Relaxed structures from a DFT study of an O vacancy in a stack of amorphous Ta2O5 between TiN(001) electrodes

They can include metastable forms and reference structures, such as a clean host or a free molecule. Learned potentials proposed many of the starting structures, and made any amorphous part.

A periodic cell (N65O99Ta40Ti65), relaxed in r2SCAN:
269
Lattice="10.79 0 0 0 10.79 0 -0.1678 -0.109 26.7477" pbc="T T T"
Ti 10.085 0.838 0.038
N 1.393 1.321 0.018
N 3.05 3.788 0.027
Ti 5.107 4.229 0.03
N 0.564 5.453 0.042
Ti 2.69 5.807 0.012
Ti 8.458 9.253 0.033
N 10.489 9.615 0.007
Ti 5.954 0.035 0.078
N 8.027 0.464 0.066
Ti 7.626 2.545 0.075
N 7.189 4.634 0.066
N 4.7 6.272 0.079
Ti 6.685 6.624 0.069
Ti 0.133 7.528 0.067
Ti 4.244 8.385 0.092
Ti 1.77 10.101 0.088
N 3.859 10.445 0.124
Ti 9.681 2.995 2.03
Ti 8.862 7.088 2.029
Ti 6.335 8.791 2.044
N 10.097 0.896 2.116
N 3.457 1.726 2.111
Ti 5.539 2.119 2.112
N 7.606 2.545 2.134
N 0.974 3.388 2.09
N 5.121 4.204 2.116
Ti 7.201 4.614 2.143
N 9.272 5.042 2.111
Ti 0.557 5.458 2.111
N 2.627 5.864 2.111
N 6.772 6.701 2.092
N 0.143 7.533 2.124
Ti 2.215 7.945 2.107
N 8.436 9.183 2.084
Ti 10.505 9.607 2.122
N 1.789 10.028 2.138
N 5.95 0.062 2.159
Ti 8.029 0.477 2.162
Ti 1.391 1.315 2.153
Ti 3.038 3.79 2.154
Ti 4.692 6.271 2.152
N 4.278 8.362 2.163
Ti 3.861 10.456 2.169
N 8.026 0.472 4.249
Ti 10.101 0.888 4.249
N 1.381 1.308 4.237
N 5.536 2.13 4.241
Ti 7.621 2.549 4.219
N 9.685 2.97 4.2
Ti 0.952 3.38 4.232
N 3.04 3.795 4.227
Ti 5.12 4.213 4.244
N 7.2 4.628 4.219
Ti 2.627 5.871 4.245
N 4.703 6.29 4.239
Ti 6.777 6.717 4.21
N 8.856 7.115 4.201
Ti 0.123 7.54 4.193
N 2.209 7.946 4.236
N 6.369 8.774 4.229
Ti 8.438 9.183 4.21
Ti 1.784 10.018 4.223
Ti 5.956 0.049 4.276
Ti 3.461 1.726 4.266
Ti 9.273 5.044 4.272
N 0.55 5.463 4.257
Ti 4.305 8.361 4.268
N 10.508 9.602 4.272
N 3.872 10.436 4.284
Ti 8.028 0.464 6.338
Ti 1.383 1.3 6.317
Ti 9.678 2.977 6.342
Ti 3.019 3.795 6.306
N 5.115 4.219 6.315
Ti 7.209 4.633 6.295
Ti 4.704 6.314 6.336
N 0.136 7.531 6.35
N 1.798 10.018 6.344
N 5.959 0.047 6.383
N 10.102 0.888 6.376
N 3.456 1.727 6.365
Ti 5.553 2.118 6.37
N 7.622 2.549 6.355
N 0.956 3.386 6.359
N 9.264 5.05 6.35
Ti 0.538 5.481 6.416
N 2.63 5.875 6.361
N 6.779 6.71 6.359
Ti 8.844 7.12 6.354
Ti 2.21 7.944 6.356
N 4.294 8.36 6.402
Ti 6.384 8.786 6.377
N 8.442 9.185 6.387
Ti 3.877 10.428 6.405
Ti 10.52 9.577 6.453
Ti 5.138 4.307 8.329
N 7.191 4.625 8.348
N 1.384 1.32 8.42
Ti 3.335 1.84 8.416
Ti 0.933 3.328 8.447
N 3.019 3.808 8.385
Ti 9.187 5.033 8.409
Ti 2.665 5.851 8.423
N 8.845 7.113 8.44
N 2.226 7.934 8.427
Ti 1.786 10 8.439
Ti 6.096 0.012 8.454
N 8.048 0.484 8.462
Ti 10.089 0.953 8.466
N 5.544 2.155 8.457
Ti 7.716 2.582 8.457
N 9.688 2.974 8.463
N 4.696 6.283 8.471
Ti 6.762 6.712 8.51
Ti 0.157 7.52 8.484
Ti 4.318 8.268 8.49
N 6.381 8.762 8.506
Ti 8.402 9.14 8.547
N 10.496 9.611 8.503
N 3.889 10.441 8.538
N 0.547 5.434 8.56
O 4.941 4.081 10.346
O 3.563 1.675 10.432
O 5.806 0.26 10.495
Ta 5.684 2.223 10.515
O 7.451 2.773 10.466
O 6.689 6.297 10.482
O 1.82 9.986 10.54
Ta 3.694 10.514 10.546
O 0.845 3.455 10.637
O 9.287 5.12 10.56
Ta 0.518 5.57 10.649
O 0.241 7.507 10.597
Ta 10.678 9.483 10.561
O 10.407 0.796 10.657
O 2.547 5.689 10.709
O 8.678 9.24 10.736
O 4.307 8.672 10.807
Ta 4.15 5.169 11.666
Ta 7.786 5.513 11.701
Ta 0.431 2.039 11.874
O 5.411 2.084 12.423
O 6.143 4.674 12.549
O 4.543 6.759 12.536
O 8.266 7.129 12.467
O 0.145 5.406 12.584
O 10.39 9.416 12.602
O 4.314 10.606 12.574
O 1.502 0.727 12.686
Ta 8.418 9.024 12.733
O 6.393 9.279 12.847
O 9.746 2.549 12.931
O 3.462 4.08 12.926
Ta 4.395 8.622 12.866
O 8.075 0.231 13.121
O 2.523 8.844 13.103
Ta 6.084 0.545 13.254
O 1.218 3.27 13.451
O 8.406 4.643 13.592
Ta 1.204 9.991 13.962
O 7.155 2.281 14.146
Ta 10.394 4.359 14.05
Ta 6.614 4.159 14.42
O 10.455 0.331 14.609
Ta 8.922 1.357 14.641
O 8.73 8.668 14.592
Ta 2.658 3.814 14.722
O 6.159 6.004 14.825
O 4.646 8.277 14.774
O 5.575 0.299 14.998
O 0.539 8.485 14.951
O 3.256 5.647 15.144
O 10.01 6.033 15.061
O 4.876 3.595 15.213
O 2.225 10.522 15.441
O 2.774 2.173 15.491
O 9.554 3.01 15.485
O 0.961 4.302 15.598
Ta 4.642 6.684 15.775
Ta 9.876 7.683 15.796
O 7.978 0.565 16.001
O 7.063 4.092 16.414
Ta 6.162 0.446 16.872
O 0.682 1.731 16.924
O 8.167 7.366 16.872
Ta 2.35 0.943 16.952
Ta 5.42 3.193 17.223
O 3.498 7.389 17.238
O 4.41 1.442 17.267
Ta 10.424 3.41 17.326
O 5.676 6.063 17.356
O 4.891 9.825 17.428
O 9.235 4.919 17.475
O 0.062 7.862 17.528
O 3.587 3.83 17.706
Ta 7.562 5.838 17.66
O 2.142 9.939 17.983
O 0.983 4.205 18.312
O 7.304 0.081 18.378
Ta 3.669 8.788 18.386
O 10.131 10.302 18.444
O 9.617 2.629 18.8
O 2.284 1.633 18.9
O 5.999 3.48 18.975
Ta 0.441 8.827 19.096
Ta 2.573 3.777 19.271
O 7.743 6.339 19.481
Ta 8.625 10.433 19.637
O 2.325 8.155 19.773
O 4.954 8.653 19.821
O 9.384 8.575 19.895
O 2.779 5.449 20.004
O 0.297 7.104 20.327
O 5.952 1.008 20.442
O 1.002 10.383 20.394
O 3.809 2.836 20.524
O 9.713 4.864 20.541
Ta 2.122 0.973 20.724
Ta 9.218 6.658 20.689
O 9.245 0.985 20.767
Ta 9.431 2.946 20.763
O 1.18 2.965 20.818
O 7.362 9.586 20.822
Ta 5.701 2.828 20.929
O 3.646 -0.029 21.008
O 7.654 3.168 20.998
Ta 5.525 9.976 21.025
Ta 2.111 6.789 21.293
O 5.606 4.516 22.049
O 1.077 5.401 22.248
O 3.773 6.492 22.177
O 8.819 6.842 22.474
O 1.515 1.322 22.622
O 9.954 3.006 22.636
O 5.498 1.996 22.695
O 1.82 8.063 22.69
O 5.493 9.208 22.696
O 10.329 9.8 22.733
Ta 1.348 3.609 22.802
O 3.105 3.91 23.042
Ta 4.661 5.324 23.417
Ta 0.455 0.095 23.711
O 5.873 6.663 24.21
Ta 5.376 1.894 24.55
Ta 9.011 6.932 24.483
O 7.887 8.544 24.497
Ta 5.905 8.738 24.545
Ta 9.32 3.004 24.628
O 0.665 3.375 24.607
O 9.007 4.98 24.573
Ta 2.115 7.788 24.575
O 9.918 1.028 24.695
O 7.484 2.451 24.689
O 2.79 6.013 24.682
O 0.036 7.37 24.668
O 3.955 8.431 24.749
O 5.839 -0.053 24.77
O 3.562 1.574 24.784
O 5.091 3.931 24.756
O 1.584 9.795 24.772
N 8.671 7.012 26.6
Ti 3.245 1.591 26.687
N 5.385 2.009 26.738
N 9.526 2.867 26.672
Ti 0.882 3.314 26.719
Ti 9.087 4.942 26.722
N 2.028 7.837 26.71
N 6.16 8.633 26.657

A periodic cell (N65O99Ta40Ti65, net moment 0.3 μB), relaxed in HSE06:
269
Lattice="10.79 0 0 0 10.79 0 -0.1678 -0.109 26.7477" pbc="T T T"
N 1.409 1.318 0.048
N 5.547 2.111 0.026
Ti 1.061 3.433 0.036
N 3.049 3.775 0.047
Ti 2.704 5.794 0.005
N 10.491 9.616 0.023
N 8.022 0.467 0.085
Ti 10.078 0.826 0.064
Ti 7.652 2.5 0.103
Ti 5.075 4.256 0.074
N 7.203 4.643 0.099
N 0.558 5.445 0.069
N 4.701 6.285 0.086
Ti 6.685 6.646 0.103
Ti 0.121 7.494 0.124
Ti 4.254 8.333 0.119
Ti 8.483 9.293 0.09
Ti 1.735 10.112 0.133
Ti 5.954 10.784 0.082
N 3.867 10.45 0.162
Ti 9.654 3.031 2.025
Ti 8.864 7.045 2.035
Ti 6.297 8.803 2.019
N 10.099 0.893 2.123
N 3.457 1.733 2.12
Ti 5.53 2.115 2.119
N 7.596 2.542 2.148
N 0.976 3.385 2.1
N 5.126 4.199 2.128
N 9.269 5.037 2.124
Ti 0.539 5.492 2.135
N 2.632 5.864 2.116
N 6.759 6.699 2.11
N 0.156 7.538 2.131
Ti 2.241 7.963 2.112
N 8.429 9.178 2.093
Ti 10.529 9.573 2.146
N 1.798 10.023 2.142
N 5.955 0.065 2.169
Ti 8.018 0.499 2.197
Ti 1.416 1.285 2.183
Ti 3.055 3.789 2.18
Ti 7.203 4.591 2.156
Ti 4.696 6.245 2.157
N 4.281 8.359 2.185
Ti 3.854 10.468 2.178
Ti 0.106 7.525 4.135
N 8.027 0.469 4.249
N 1.381 1.31 4.235
N 5.537 2.127 4.236
Ti 7.629 2.512 4.199
N 9.681 2.971 4.19
Ti 0.957 3.376 4.199
N 3.04 3.793 4.226
Ti 5.104 4.255 4.218
N 7.204 4.628 4.215
N 4.706 6.287 4.239
Ti 6.764 6.752 4.224
N 8.861 7.113 4.207
N 2.203 7.943 4.238
N 6.374 8.775 4.22
Ti 8.45 9.212 4.18
Ti 1.761 10.027 4.188
Ti 5.967 0.014 4.31
Ti 10.105 0.903 4.278
Ti 3.445 1.755 4.301
Ti 9.27 5.013 4.326
N 0.544 5.462 4.26
Ti 2.642 5.847 4.288
Ti 4.324 8.311 4.269
N 10.509 9.6 4.283
N 3.869 10.436 4.279
Ti 8.004 0.474 6.306
Ti 1.411 1.279 6.279
Ti 5.547 2.093 6.347
N 7.621 2.545 6.342
Ti 9.672 3.01 6.323
Ti 3.017 3.792 6.285
N 5.112 4.221 6.309
Ti 7.212 4.612 6.275
N 9.255 5.057 6.348
N 2.628 5.879 6.347
Ti 4.702 6.338 6.349
N 6.783 6.713 6.344
Ti 8.848 7.1 6.34
N 0.133 7.531 6.34
Ti 2.19 7.95 6.34
N 1.795 10.022 6.33
N 5.952 0.045 6.365
N 10.106 0.885 6.364
N 3.457 1.725 6.364
N 0.954 3.387 6.356
Ti 0.52 5.523 6.388
N 4.29 8.362 6.373
Ti 6.397 8.821 6.365
N 8.444 9.186 6.378
Ti 10.534 9.533 6.446
Ti 3.877 10.417 6.381
Ti 5.157 4.343 8.308
N 7.184 4.617 8.319
Ti 6.098 0.003 8.392
N 8.043 0.485 8.42
Ti 10.099 0.982 8.402
N 1.382 1.324 8.389
Ti 3.312 1.874 8.373
N 5.541 2.165 8.422
Ti 7.726 2.562 8.437
Ti 0.905 3.316 8.425
N 3.016 3.812 8.37
Ti 9.174 5.011 8.36
Ti 2.683 5.839 8.36
N 8.857 7.127 8.406
N 2.214 7.947 8.39
Ti 4.333 8.249 8.441
Ti 1.778 9.985 8.435
N 9.677 2.978 8.452
N 4.694 6.278 8.487
Ti 6.746 6.738 8.469
Ti 0.137 7.525 8.507
N 6.38 8.762 8.493
Ti 8.396 9.138 8.521
N 10.484 9.622 8.469
N 3.887 10.44 8.497
N 0.547 5.429 8.553
O 4.948 4.073 10.326
O 5.791 0.25 10.43
O 3.571 1.666 10.387
O 7.447 2.713 10.403
O 6.734 6.296 10.447
Ta 5.673 2.202 10.472
O 9.283 5.134 10.525
Ta 10.696 9.48 10.522
O 1.828 10.001 10.52
Ta 3.707 10.507 10.488
O 10.417 0.8 10.627
O 0.823 3.454 10.603
Ta 0.508 5.578 10.626
O 0.251 7.509 10.598
O 2.524 5.665 10.7
O 8.698 9.247 10.717
O 4.299 8.679 10.79
Ta 4.143 5.165 11.635
Ta 7.801 5.54 11.689
Ta 0.412 2.042 11.845
O 5.452 2.068 12.382
O 6.159 4.686 12.522
O 4.524 6.766 12.475
O 8.262 7.153 12.451
O 4.337 10.607 12.538
O 0.102 5.389 12.551
O 10.399 9.43 12.576
O 1.479 0.751 12.676
Ta 8.441 9.044 12.714
Ta 4.397 8.632 12.832
O 6.4 9.29 12.833
O 9.752 2.544 12.93
O 3.481 4.097 12.917
O 8.073 0.229 13.123
O 2.54 8.886 13.1
Ta 6.088 0.537 13.25
O 1.22 3.3 13.419
O 8.401 4.645 13.593
Ta 10.384 4.358 14.038
Ta 1.2 10.016 13.95
O 7.161 2.28 14.14
Ta 6.579 4.154 14.395
O 10.44 0.331 14.594
Ta 8.916 1.364 14.645
O 8.761 8.663 14.562
Ta 2.648 3.82 14.702
O 4.644 8.253 14.736
O 6.124 5.978 14.808
O 0.561 8.504 14.935
O 5.579 0.289 14.988
O 10.04 6.052 15.031
O 4.887 3.563 15.193
O 3.268 5.621 15.171
O 2.202 10.56 15.432
O 2.752 2.212 15.519
O 9.566 3.007 15.482
O 0.953 4.31 15.563
Ta 4.636 6.697 15.774
Ta 9.904 7.692 15.772
O 7.969 0.57 15.995
O 7.031 4.112 16.421
O 8.212 7.364 16.845
Ta 6.154 0.428 16.867
O 0.678 1.73 16.944
Ta 2.345 0.951 16.958
O 4.403 1.42 17.242
Ta 5.446 3.161 17.237
O 3.491 7.396 17.23
Ta 10.434 3.411 17.338
O 5.721 6.167 17.338
O 9.242 4.911 17.445
O 0.065 7.891 17.524
O 4.903 9.803 17.456
Ta 7.585 5.856 17.641
O 3.639 3.829 17.753
O 2.163 9.952 17.982
O 1.018 4.193 18.286
O 7.301 0.088 18.37
Ta 3.657 8.781 18.393
O 10.112 10.292 18.466
O 9.644 2.668 18.831
O 2.301 1.643 18.911
O 6.018 3.402 18.98
Ta 0.422 8.821 19.111
Ta 2.59 3.774 19.283
O 7.777 6.344 19.457
Ta 8.601 10.424 19.638
O 2.296 8.144 19.77
O 4.898 8.649 19.856
O 9.389 8.578 19.924
O 2.756 5.447 20.016
O 0.282 7.094 20.342
O 1.009 10.395 20.383
O 5.966 0.99 20.52
O 3.832 2.851 20.535
O 9.69 4.864 20.583
Ta 2.122 0.974 20.732
Ta 9.214 6.657 20.715
O 9.2 0.991 20.75
Ta 9.412 2.946 20.794
O 1.21 2.96 20.837
O 7.326 9.548 20.777
O 3.644 -0.014 21.028
Ta 5.704 2.804 20.974
O 7.646 3.177 21.029
Ta 5.508 9.954 21.059
Ta 2.097 6.773 21.313
O 5.61 4.522 22.071
O 3.739 6.464 22.207
O 1.077 5.382 22.253
O 8.83 6.853 22.498
O 1.525 1.325 22.639
O 9.96 2.987 22.65
O 5.499 2.025 22.746
O 1.795 8.033 22.723
O 5.512 9.207 22.723
Ta 1.346 3.598 22.824
O 10.348 9.854 22.759
O 3.09 3.912 23.085
Ta 4.669 5.309 23.433
Ta 0.468 0.122 23.751
O 5.842 6.662 24.209
Ta 9.013 6.929 24.516
O 7.88 8.524 24.527
Ta 5.427 1.909 24.608
O 0.653 3.366 24.626
O 9.01 4.986 24.581
Ta 2.128 7.807 24.603
Ta 5.904 8.74 24.596
O 7.487 2.44 24.721
Ta 9.332 3.014 24.684
O 2.748 6.02 24.735
O 0.02 7.379 24.722
O 5.839 -0.053 24.789
O 9.927 1.03 24.751
O 3.588 1.58 24.83
O 5.094 3.936 24.792
O 3.949 8.431 24.767
O 1.578 9.798 24.803
N 8.676 7.008 26.62
Ti 3.249 1.603 26.667
N 9.542 2.861 26.717
Ti 9.063 4.914 26.704
N 2.012 7.834 26.726
N 6.177 8.618 26.685

A periodic cell (N65O99Ta40Ti65, net moment 1 μB), relaxed in HSE06:
269
Lattice="10.79 0 0 0 10.79 0 -0.1678 -0.109 26.7477" pbc="T T T"
N 5.564 2.131 0.026
Ti 1.086 3.438 0.034
N 3.068 3.79 0.045
Ti 2.733 5.822 0.028
N 10.511 9.63 0.016
Ti 5.971 0.02 0.099
N 8.044 0.483 0.097
Ti 10.096 0.823 0.072
N 1.424 1.335 0.053
Ti 7.659 2.547 0.11
Ti 5.098 4.271 0.065
N 7.217 4.657 0.093
N 0.579 5.462 0.076
N 4.722 6.304 0.097
Ti 6.714 6.65 0.127
Ti 0.121 7.542 0.123
Ti 4.278 8.366 0.106
Ti 8.496 9.296 0.096
Ti 1.768 10.13 0.131
N 3.885 10.464 0.161
Ti 9.674 3.042 2.03
Ti 8.888 7.06 2.037
Ti 6.321 8.835 2.026
N 10.119 0.909 2.121
N 3.477 1.745 2.127
Ti 5.559 2.113 2.107
N 0.995 3.402 2.096
N 5.145 4.218 2.124
N 9.29 5.054 2.124
Ti 0.561 5.499 2.132
N 2.651 5.874 2.128
N 6.786 6.717 2.111
N 0.176 7.55 2.134
Ti 2.273 7.955 2.086
N 8.448 9.196 2.101
N 1.814 10.039 2.145
N 5.972 0.08 2.177
Ti 8.035 0.527 2.207
Ti 1.426 1.313 2.188
N 7.617 2.555 2.152
Ti 3.069 3.822 2.174
Ti 7.226 4.593 2.166
Ti 4.711 6.289 2.17
N 4.306 8.376 2.187
Ti 10.541 9.591 2.151
Ti 3.879 10.468 2.184
Ti 0.13 7.568 4.138
N 1.406 1.317 4.239
N 5.557 2.142 4.241
Ti 7.636 2.55 4.194
N 9.703 2.987 4.203
Ti 0.996 3.369 4.201
N 3.06 3.805 4.227
Ti 5.114 4.244 4.232
N 7.223 4.646 4.215
N 4.724 6.298 4.234
Ti 6.788 6.749 4.204
N 8.887 7.125 4.205
N 2.227 7.96 4.237
N 6.39 8.79 4.226
Ti 8.459 9.201 4.206
Ti 1.794 10.051 4.19
Ti 5.981 0.045 4.298
N 8.046 0.483 4.259
Ti 10.128 0.902 4.274
Ti 3.467 1.771 4.301
Ti 9.309 5.048 4.322
N 0.569 5.477 4.253
Ti 2.659 5.856 4.279
Ti 4.357 8.341 4.295
N 10.531 9.616 4.288
N 3.892 10.449 4.286
Ti 8.047 0.495 6.312
Ti 1.399 1.288 6.282
N 7.643 2.564 6.328
Ti 3.044 3.802 6.285
N 5.133 4.233 6.314
Ti 7.234 4.63 6.263
N 9.278 5.062 6.336
N 2.652 5.887 6.344
Ti 4.729 6.354 6.322
N 6.806 6.729 6.346
Ti 8.866 7.103 6.337
N 0.155 7.538 6.339
Ti 2.223 7.962 6.348
N 1.815 10.032 6.33
N 5.983 0.058 6.374
N 10.124 0.896 6.377
N 3.478 1.735 6.359
Ti 5.618 2.112 6.404
Ti 9.662 3.011 6.352
N 0.972 3.392 6.361
Ti 0.543 5.524 6.377
N 4.315 8.374 6.383
Ti 6.414 8.836 6.379
N 8.47 9.195 6.377
Ti 10.56 9.542 6.444
Ti 3.889 10.424 6.386
Ti 5.159 4.348 8.31
N 7.208 4.633 8.287
Ti 9.225 5.04 8.343
Ti 2.698 5.831 8.347
Ti 6.141 0.036 8.422
N 8.067 0.513 8.445
Ti 10.121 0.99 8.417
N 1.409 1.323 8.397
Ti 3.352 1.875 8.373
N 5.567 2.188 8.44
Ti 7.702 2.618 8.421
Ti 0.948 3.308 8.43
N 3.038 3.82 8.364
N 8.877 7.122 8.408
N 2.234 7.949 8.386
Ti 4.375 8.259 8.444
Ti 1.804 10.01 8.434
N 9.711 2.985 8.46
N 4.709 6.289 8.457
Ti 6.774 6.729 8.475
Ti 0.173 7.525 8.507
N 6.402 8.766 8.508
Ti 8.406 9.121 8.508
N 10.505 9.623 8.463
N 3.922 10.453 8.499
N 0.582 5.427 8.555
O 4.85 4.06 10.344
O 3.649 1.679 10.402
O 6.712 6.166 10.422
O 5.844 0.275 10.468
Ta 5.716 2.238 10.466
O 9.352 5.102 10.499
Ta 10.708 9.453 10.513
O 1.849 9.991 10.508
Ta 3.719 10.517 10.484
O 10.419 0.775 10.635
O 0.866 3.39 10.633
Ta 0.516 5.561 10.627
O 0.278 7.485 10.595
O 7.378 3.243 10.668
O 2.508 5.589 10.73
O 4.309 8.661 10.729
O 8.714 9.207 10.665
Ta 7.71 5.152 11.516
Ta 4.042 5.001 11.746
Ta 0.427 1.997 11.856
O 8.236 6.977 12.301
O 5.496 2.014 12.395
O 4.424 6.673 12.417
O 4.318 10.529 12.525
O 1.518 0.674 12.613
O 6.009 4.623 12.619
O 0.176 5.278 12.569
Ta 8.353 8.776 12.609
O 10.38 9.318 12.551
Ta 4.369 8.538 12.755
O 6.383 9.16 12.751
O 9.719 2.537 12.882
O 2.507 8.802 13.042
O 8.022 0.181 13.072
O 3.378 3.935 13.056
Ta 6.07 0.443 13.197
O 8.347 4.588 13.515
O 1.177 3.113 13.599
Ta 1.128 9.91 13.823
Ta 10.352 4.297 14.029
O 7.107 2.263 14.271
O 10.428 0.335 14.429
Ta 6.586 4.154 14.416
Ta 8.879 1.294 14.534
O 8.702 8.552 14.488
O 4.602 8.127 14.64
Ta 2.593 3.721 14.869
O 6.192 5.994 14.888
O 0.499 8.458 14.936
O 5.62 0.162 14.952
O 9.959 5.989 14.997
O 3.142 5.593 15.142
O 4.854 3.683 15.306
O 9.468 2.992 15.444
O 2.034 10.556 15.364
O 0.885 4.279 15.62
Ta 4.569 6.611 15.727
Ta 9.834 7.638 15.728
O 8.092 0.331 15.909
O 2.751 2.193 15.964
O 7.121 4.116 16.477
Ta 6.351 0.149 16.799
O 8.072 7.436 16.804
O 0.248 1.577 16.915
Ta 1.861 0.798 16.966
O 3.601 7.49 17.129
O 5.48 1.719 17.273
Ta 10.23 3.424 17.308
O 5.288 9.535 17.269
Ta 5.427 3.62 17.384
O 5.606 5.837 17.37
O 9.254 5.068 17.456
O -0.041 7.8 17.512
Ta 7.567 5.921 17.645
O 3.611 3.974 17.777
O 1.969 9.791 17.928
O 0.942 3.964 18.229
O 7.48 0.072 18.363
Ta 3.702 8.848 18.375
O 10.194 10.265 18.459
O 2.298 1.532 18.802
O 9.378 2.756 18.785
Ta 0.471 8.752 19.045
O 6.009 3.697 19.136
Ta 2.491 3.745 19.308
O 7.759 6.427 19.445
O 2.354 8.115 19.747
Ta 8.718 10.441 19.678
O 4.977 8.858 19.802
O 9.413 8.586 19.942
O 2.609 5.401 19.989
O 0.298 7.078 20.317
O 5.94 1.086 20.421
O 1.063 10.347 20.391
O 3.77 2.809 20.484
O 9.658 4.886 20.54
Ta 2.122 0.959 20.727
O 9.367 1.043 20.732
Ta 9.224 6.692 20.708
O 1.179 2.944 20.79
Ta 9.368 2.986 20.813
O 7.397 9.704 20.86
Ta 5.651 2.876 21.02
O 3.651 0.035 21.108
O 7.617 3.135 21.137
Ta 5.558 10.091 21.071
Ta 2.101 6.818 21.327
O 5.551 4.524 22.104
O 3.757 6.457 22.124
O 1.076 5.386 22.255
O 8.86 6.865 22.492
O 1.493 1.332 22.615
O 5.476 1.989 22.736
O 9.952 3.04 22.651
O 1.793 8.032 22.735
O 5.537 9.263 22.719
Ta 1.329 3.608 22.819
O 10.327 9.848 22.766
O 3.075 3.891 23.075
Ta 4.607 5.354 23.486
Ta 0.462 0.12 23.741
O 5.803 6.693 24.187
Ta 9.036 6.945 24.52
O 7.88 8.515 24.511
Ta 5.427 1.917 24.617
O 0.663 3.388 24.626
O 9.025 5.005 24.584
Ta 2.141 7.823 24.645
Ta 5.908 8.771 24.575
O 7.496 2.462 24.719
Ta 9.336 3.034 24.69
O 2.851 6.037 24.669
O 0.046 7.393 24.726
O 5.862 -0.032 24.799
O 9.946 1.051 24.751
O 3.6 1.591 24.835
O 5.098 3.951 24.787
O 3.96 8.472 24.761
O 1.596 9.818 24.788
N 8.688 7.028 26.624
Ti 3.262 1.624 26.687
N 9.557 2.876 26.717
Ti 9.096 4.944 26.706
N 2.035 7.847 26.728
N 6.198 8.639 26.68
